Relaxed surfaces of Cu4In (I4/m)

Miller indices refer to the conventional cell with roughly a = 6.0 Å, c = 3.8 Å. A slab's termination, or an adsorbate's site, needn't be the most stable one. Unless it was free, the lattice is the bulk crystal's, which may come from another functional.

A (121) slab (24 Cu and 6 In atoms), relaxed in r2SCAN:
30
Lattice="4.6267 0 0 2.246 6.6388 0 0 0 25.3277" pbc="T T F"
In 3.911 1.383 6.92
Cu 1.604 2.712 7.3
Cu 3.782 4.083 7.32
Cu 6.17 5.354 7.319
Cu 3.843 6.632 7.346
Cu 3.068 0.098 9.379
Cu 0.809 1.313 9.38
Cu 3.084 2.608 9.448
In 5.393 4.003 9.445
Cu 3.088 5.382 9.374
Cu 2.315 1.364 11.512
In 4.622 0.004 11.576
Cu 4.54 2.686 11.582
Cu 2.351 3.947 11.582
Cu 4.55 5.283 11.635
Cu 3.82 3.98 13.693
Cu 6.019 5.315 13.746
Cu 3.83 6.577 13.745
Cu 3.809 1.26 13.816
In 1.502 2.62 13.752
Cu 3.04 0.016 15.879
Cu 0.689 1.311 15.948
Cu 3.056 2.526 15.948
In 2.977 5.26 15.883
Cu 5.282 3.881 15.954
Cu 4.527 2.63 17.982
Cu 2.2 3.908 18.009
Cu 4.588 5.18 18.008
Cu 6.766 6.55 18.028
In 2.213 1.241 18.408

A (100) slab (20 Cu and 5 In atoms), relaxed in r2SCAN:
25
Lattice="3.7223 0 0 0 5.9905 0 0 0 28.5879" pbc="T T F"
Cu 0 3.424 7.473
In 0 0.003 7.974
Cu 1.861 1.905 7.969
Cu 1.861 4.222 8.902
Cu 0 2.257 9.562
Cu 1.861 0.505 10.152
Cu 0 4.869 10.657
In 1.861 2.99 11.298
Cu 0 1.106 11.873
Cu 1.861 5.393 12.426
Cu 0 3.567 13.163
Cu 1.861 1.861 13.709
In 0 0 14.294
Cu 1.861 4.13 14.879
Cu 0 2.423 15.425
Cu 1.861 0.598 16.162
Cu 0 4.884 16.715
In 1.861 3 17.29
Cu 0 1.122 17.931
Cu 1.861 5.485 18.436
Cu 0 3.734 19.026
Cu 1.861 1.769 19.686
Cu 1.861 4.085 20.619
In 0 5.988 20.614
Cu 0 2.567 21.115

A (132) slab (64 Cu and 16 In atoms), relaxed in r2SCAN with the first 30 atoms held:
80
Lattice="9.2535 0 0 -1.6321 10.8731 0 0 0 24.9609" pbc="T T F"
In 0 0 10.616
In 4.627 0 10.616
Cu 2.322 1.347 10.832
Cu 6.949 1.347 10.832
Cu -0.088 2.638 11.153
Cu 4.538 2.638 11.153
Cu 2.334 3.867 11.407
Cu 6.961 3.867 11.407
Cu -0.076 5.158 11.728
Cu 4.551 5.158 11.728
In 2.246 6.505 11.944
In 6.873 6.505 11.944
Cu -0.059 7.852 12.16
Cu 4.568 7.852 12.16
Cu 2.158 9.142 12.48
Cu 6.784 9.142 12.48
Cu -0.046 10.372 12.734
Cu 4.58 10.372 12.734
Cu 3.802 0.789 13.055
Cu 8.429 0.789 13.055
In 1.497 2.136 13.271
In 6.124 2.136 13.271
Cu 3.819 3.483 13.487
Cu 8.446 3.483 13.487
Cu 1.409 4.774 13.808
Cu 6.036 4.774 13.808
Cu -0.795 6.003 14.062
Cu 3.832 6.003 14.062
Cu 1.421 7.294 14.383
Cu 6.048 7.294 14.383
Cu -0.789 5.298 7.43
In 1.622 9.005 7.557
In 6.199 9.061 7.554
Cu 1.544 6.436 7.731
Cu 6.356 6.522 7.779
Cu 3.92 7.553 7.922
Cu -0.695 7.677 7.86
Cu -0.716 10.149 8.261
Cu 3.894 10.155 8.259
Cu 3.079 0.564 8.541
Cu 7.695 0.608 8.546
Cu 0.812 1.709 8.798
Cu 5.448 1.755 8.823
In 5.396 4.368 8.924
Cu 3.159 2.958 9.119
Cu 7.749 3.037 9.07
In 0.883 4.279 9.113
Cu 3.135 5.669 9.502
Cu 7.725 5.632 9.646
Cu 0.621 7.015 9.903
Cu 5.25 6.995 9.904
Cu 3.001 8.24 10.089
Cu 7.626 8.246 10.075
Cu 0.681 9.477 10.362
Cu 5.309 9.481 10.365
In -0.88 8.679 14.588
In 3.74 8.672 14.574
Cu 6.057 10.045 14.822
Cu 1.42 10.047 14.862
Cu 0.742 0.425 15.1
Cu 5.349 0.411 15.096
Cu 3.138 1.68 15.265
Cu 7.658 1.655 15.425
Cu 5.292 2.933 15.723
Cu 0.573 2.994 15.68
Cu 0.641 5.599 16.075
Cu 5.288 5.615 16.08
In 2.993 4.256 16.242
In 7.569 4.222 16.268
Cu 2.955 6.875 16.366
Cu 7.572 6.87 16.368
Cu 5.284 8.053 16.643
Cu 0.677 8.011 16.651
Cu 2.846 9.329 16.959
Cu 7.416 9.342 16.95
Cu 4.326 0.958 17.237
Cu -0.13 0.973 17.264
Cu 2.056 2.057 17.365
In 5.108 10.685 17.445
In 0.489 10.379 17.731

A (141) slab (32 Cu and 8 In atoms), relaxed in r2SCAN:
40
Lattice="7.0084 0 0 0.4052 7.0411 0 0 0 24.7665" pbc="T T F"
In 4.398 5.318 7.428
Cu 5.8 3.073 7.493
Cu 4.7 0.87 7.658
Cu 3.364 2.88 8.007
Cu 2.454 0.327 8.221
Cu 1.937 4.858 8.57
In 7.366 6.999 8.596
Cu 0.936 2.521 8.712
Cu 6.494 4.56 9.301
Cu 5.585 2.076 9.643
Cu 4.933 6.646 9.878
Cu 3.922 4.349 10.113
In 2.995 1.784 10.363
Cu 2.395 6.339 10.567
Cu 1.446 3.913 10.821
Cu 0.466 1.417 11.218
Cu 6.902 6.136 11.334
In 5.954 3.612 11.767
Cu 5.031 1.076 11.973
Cu 4.418 5.76 12.182
Cu 3.401 3.226 12.585
Cu 2.383 0.868 12.793
In 1.865 5.373 13
Cu 0.916 2.849 13.433
Cu 6.948 0.528 13.548
Cu 6.373 5.073 13.945
Cu 5.424 2.647 14.199
In 4.419 0.16 14.404
Cu 3.897 4.636 14.654
Cu 2.886 2.34 14.888
Cu 2.234 6.91 15.123
Cu 1.325 4.426 15.466
Cu 6.883 6.464 16.054
In 0.453 1.986 16.171
Cu 5.882 4.128 16.196
Cu 4.96 1.618 16.545
Cu 4.455 6.105 16.76
Cu 2.713 1.074 17.109
In 3.421 3.668 17.339
Cu 2.018 5.912 17.274

A (231) slab (56 Cu and 14 In atoms), relaxed in r2SCAN:
70
Lattice="4.6267 0 0 -1.7669 19.0291 0 0 0 24.9603" pbc="T T F"
In -1.671 18.921 7.13
Cu 0.648 17.584 7.737
Cu 1.522 8.027 7.821
Cu 2.959 16.366 7.916
Cu 3.835 6.905 7.988
Cu 1.408 5.634 8.209
Cu 0.54 15.156 8.196
In 1.518 2.981 8.286
In 0.639 12.478 8.294
Cu 2.952 13.849 8.447
Cu 3.822 4.355 8.457
Cu 3.858 1.733 9.003
Cu 2.946 11.254 9.001
Cu 0.707 9.963 9.245
Cu 1.63 0.485 9.319
Cu 3.031 8.807 9.535
Cu 2.069 18.28 9.677
Cu -0.18 16.97 9.941
Cu 0.707 7.457 9.961
In 2.997 6.105 10.316
In 2.124 15.618 10.284
Cu 0.69 4.741 10.549
Cu -0.184 14.258 10.546
Cu 3.046 3.43 10.736
Cu 2.155 12.969 10.754
Cu 0.71 2.28 10.987
Cu -0.199 11.786 10.95
Cu 2.215 10.474 11.287
Cu 3.139 0.979 11.356
In -0.1 9.209 11.762
In -0.949 18.721 11.798
Cu 2.215 7.89 12.16
Cu 1.34 17.388 12.163
Cu 0.009 6.582 12.324
Cu -0.888 16.074 12.325
Cu 2.102 5.264 12.637
Cu 1.232 14.8 12.636
Cu -0.104 3.956 12.801
Cu -0.996 13.486 12.797
In 2.212 2.636 13.199
In 1.293 12.154 13.162
Cu 3.599 10.867 13.605
Cu -0.104 1.372 13.673
Cu 2.31 0.06 14.01
Cu 1.401 9.566 13.973
Cu 3.692 8.416 14.225
Cu 2.816 17.906 14.206
Cu 1.421 7.105 14.412
Cu 0.528 16.617 14.415
In 3.741 5.741 14.644
In 2.847 15.257 14.676
Cu 1.405 4.389 14.999
Cu 0.524 13.905 15.019
Cu 2.902 12.595 15.284
Cu 3.707 3.039 15.426
Cu 0.481 11.361 15.641
Cu 1.404 1.883 15.715
Cu 3.791 0.592 15.959
Cu 2.88 10.113 15.958
Cu 2.915 7.49 16.503
Cu 2.019 17.026 16.513
In 0.593 8.865 16.674
In -0.294 18.397 16.666
Cu 0.703 6.212 16.752
Cu -0.196 15.718 16.764
Cu 2.903 4.941 16.972
Cu 2.012 14.509 17.044
Cu 0.589 3.818 17.139
Cu -0.304 13.291 17.223
In 2.015 11.954 17.831

A (132) slab (32 Cu and 8 In atoms), relaxed in r2SCAN with the first 15 atoms held:
40
Lattice="4.6267 0 0 -1.6321 10.8731 0 0 0 24.64" pbc="T T F"
Cu 2.158 9.142 10.578
Cu -0.046 10.372 10.832
Cu 3.802 0.789 11.153
In 1.497 2.136 11.369
Cu 3.819 3.483 11.585
Cu 1.409 4.774 11.906
Cu -0.795 6.003 12.16
Cu 1.421 7.294 12.48
In -0.883 8.641 12.696
Cu 1.439 9.988 12.912
Cu 0.66 0.405 13.233
Cu 3.083 1.635 13.487
Cu 0.672 2.925 13.808
In 2.995 4.272 14.024
Cu 0.69 5.619 14.24
In 0.802 4.474 7.174
Cu 3.106 3.223 7.421
Cu 3.117 5.747 7.696
Cu 0.648 7.07 8.023
Cu 3.017 8.264 8.273
In 0.017 0.053 8.387
Cu 0.69 9.526 8.566
Cu 2.357 1.312 8.944
Cu -0.034 2.603 9.228
Cu 2.284 3.858 9.573
Cu -0.056 5.105 9.825
In 2.252 6.479 10.062
Cu -0.06 7.854 10.297
Cu 2.973 6.888 14.547
Cu 0.719 8.104 14.764
Cu 2.896 9.45 15.018
In 2.126 0.028 15.53
Cu -0.176 1.335 15.607
Cu 2.182 2.617 15.873
Cu -0.049 3.774 16.103
Cu 2.155 5.096 16.375
Cu 2.177 7.654 16.773
In -0.146 6.244 17.036
Cu -0.139 8.833 16.984
Cu 2.306 10.053 17.203

A (411) slab (32 Cu and 8 In atoms), relaxed in r2SCAN:
40
Lattice="7.0084 0 0 -0.4052 7.0411 0 0 0 25.3546" pbc="T T F"
Cu 6.05 0.925 7.567
In 5.571 3.496 7.798
Cu 3.63 0.314 7.965
Cu 0.661 6.799 8.303
Cu 3.07 2.551 8.691
Cu 5.148 5.917 8.782
In 2.536 5.078 8.93
Cu 0.631 2.136 9.069
Cu 5.022 1.402 9.657
Cu 0.05 4.518 9.836
Cu 2.536 0.655 10.162
Cu 4.568 3.913 10.389
In 7.007 0 10.708
Cu 2.025 3.212 10.847
Cu 4.038 6.272 11.193
Cu 6.56 2.565 11.377
Cu 1.655 5.672 11.724
In 4.046 1.812 12.05
Cu 6.024 4.923 12.187
Cu 1.542 1.038 12.599
Cu 3.579 4.353 12.756
Cu 6.105 0.468 13.167
In 1.075 3.58 13.305
Cu 3.061 6.76 13.631
Cu 5.568 2.826 13.977
Cu 0.677 6.161 14.162
Cu 3.096 2.179 14.508
In 5.121 5.391 14.647
Cu 0.552 1.479 14.966
Cu 2.584 4.737 15.192
Cu 5.07 0.873 15.518
Cu 0.098 3.99 15.697
Cu 4.49 3.255 16.286
In 2.584 0.314 16.424
Cu 6.576 6.516 16.572
Cu 2.051 2.84 16.663
Cu 4.055 5.633 17.052
Cu 1.49 5.077 17.389
In 6.558 1.895 17.556
Cu 6.079 4.467 17.787

A (110) slab (16 Cu and 4 In atoms), relaxed in r2SCAN with the first 10 atoms held:
20
Lattice="3.7223 0 0 1.8611 4.2359 0 0 0 30.3694" pbc="T T F"
In 1.861 0 11.406
Cu 3.722 1.719 12.32
Cu 1.861 3.322 13.125
Cu 1.861 0.914 13.923
Cu 3.722 2.517 14.728
In 0 0 15.642
Cu 1.861 1.719 16.556
Cu 3.722 3.322 17.361
Cu 3.722 0.914 18.159
Cu 1.861 2.517 18.964
In 1.861 4.156 7.13
Cu 1.861 1.624 8.175
Cu 3.722 3.274 8.878
Cu 3.722 0.89 9.711
Cu 1.861 2.523 10.498
In 3.722 4.221 19.865
Cu 3.722 1.702 20.758
Cu 1.861 3.454 21.681
Cu 1.861 0.949 22.358
Cu 3.722 2.599 22.956

A (001) slab (24 Cu and 6 In atoms), relaxed in r2SCAN:
30
Lattice="5.9905 0 0 0 5.9905 0 0 0 23.6457" pbc="T T F"
In 0 0 6.941
Cu 2.425 1.143 7.3
Cu 4.848 2.425 7.3
Cu 1.143 3.565 7.3
Cu 3.565 4.848 7.3
Cu 4.169 0.564 9.019
Cu 0.564 1.822 9.019
Cu 5.426 4.169 9.019
Cu 1.822 5.426 9.019
In 2.995 2.995 9.055
In 0 0 10.879
Cu 2.437 1.134 10.895
Cu 4.857 2.437 10.895
Cu 1.134 3.553 10.895
Cu 3.553 4.857 10.895
Cu 4.129 0.558 12.751
Cu 0.558 1.862 12.751
In 2.995 2.995 12.767
Cu 5.432 4.129 12.751
Cu 1.862 5.432 12.751
In 0 0 14.591
Cu 2.431 1.174 14.626
Cu 4.817 2.431 14.626
Cu 1.174 3.56 14.626
Cu 3.56 4.817 14.626
Cu 4.138 0.57 16.345
Cu 0.57 1.852 16.345
Cu 5.42 4.138 16.345
Cu 1.852 5.42 16.345
In 2.995 2.995 16.705

A (201) slab (72 Cu and 18 In atoms), relaxed in r2SCAN:
90
Lattice="9.5555 0 0 0 11.981 0 0 0 24.841" pbc="T T F"
In 0.013 11.935 7.135
Cu 2.617 5.333 7.742
Cu 2.599 11.306 7.692
In 3.287 2.771 7.877
Cu 5.046 4.676 7.907
In 3.277 8.73 7.89
Cu 5.025 10.657 7.91
Cu 7.806 4.015 8.111
Cu 7.82 10.024 8.05
Cu 0.759 3.631 8.197
Cu 0.754 9.565 8.16
Cu 5.902 2.515 8.701
Cu 5.928 8.51 8.693
Cu 8.577 1.834 8.82
Cu 8.585 7.836 8.856
Cu 1.548 1.143 9.061
Cu 1.526 7.12 9.052
Cu 4.067 0.641 9.213
Cu 4.086 6.631 9.239
In 6.682 0.081 9.309
In 6.714 6.071 9.291
Cu 9.307 5.459 9.647
Cu 9.275 11.437 9.836
Cu 2.255 4.829 10.028
Cu 2.278 10.811 10.025
Cu 4.847 4.145 10.319
Cu 4.852 10.12 10.307
Cu 7.387 9.607 10.436
Cu 7.379 3.593 10.456
In 0.45 3.007 10.715
In 0.474 8.996 10.717
Cu 3.081 2.457 10.879
Cu 3.092 8.458 10.908
Cu 5.58 1.855 11.117
Cu 5.59 7.838 11.105
Cu 8.166 1.131 11.396
Cu 8.178 7.107 11.366
Cu 1.156 0.582 11.548
Cu 1.123 6.552 11.53
In 3.777 0.019 11.826
In 3.758 6.031 11.841
Cu 6.375 5.446 12.035
Cu 6.39 11.428 12.047
Cu 8.858 4.863 12.241
Cu 8.866 10.846 12.288
Cu 1.973 4.13 12.553
Cu 1.981 10.113 12.6
Cu 4.449 3.548 12.794
Cu 4.464 9.53 12.806
In 7.062 2.976 13.015
In 7.081 8.946 13
Cu 0.127 2.413 13.293
Cu 0.161 8.425 13.311
Cu 2.673 1.864 13.445
Cu 2.66 7.869 13.475
Cu 5.259 1.14 13.724
Cu 5.249 7.138 13.736
Cu 7.747 6.518 13.933
Cu 7.758 0.538 13.962
In 0.81 5.98 14.124
In 0.834 11.969 14.126
Cu 3.452 5.369 14.405
Cu 3.46 11.383 14.385
Cu 5.986 4.857 14.534
Cu 5.992 10.831 14.522
Cu 8.561 4.165 14.816
Cu 8.584 10.147 14.813
Cu 1.564 3.54 15.005
Cu 1.531 9.517 15.194
In 4.157 2.915 15.532
In 4.125 8.905 15.55
Cu 6.772 2.354 15.628
Cu 6.752 8.345 15.602
Cu 9.291 1.852 15.78
Cu 9.313 7.857 15.789
Cu 2.262 1.162 16.021
Cu 2.254 7.14 15.985
Cu 4.936 0.48 16.14
Cu 4.911 6.466 16.148
Cu 0.524 11.345 16.644
Cu 0.529 5.411 16.681
Cu 3.033 10.961 16.73
Cu 3.019 4.952 16.791
Cu 5.814 4.319 16.931
Cu 5.793 10.3 16.934
In 7.552 0.225 16.964
In 7.561 6.246 16.951
Cu 8.24 3.67 17.149
Cu 8.222 9.643 17.099
In 1.271 3.041 17.706
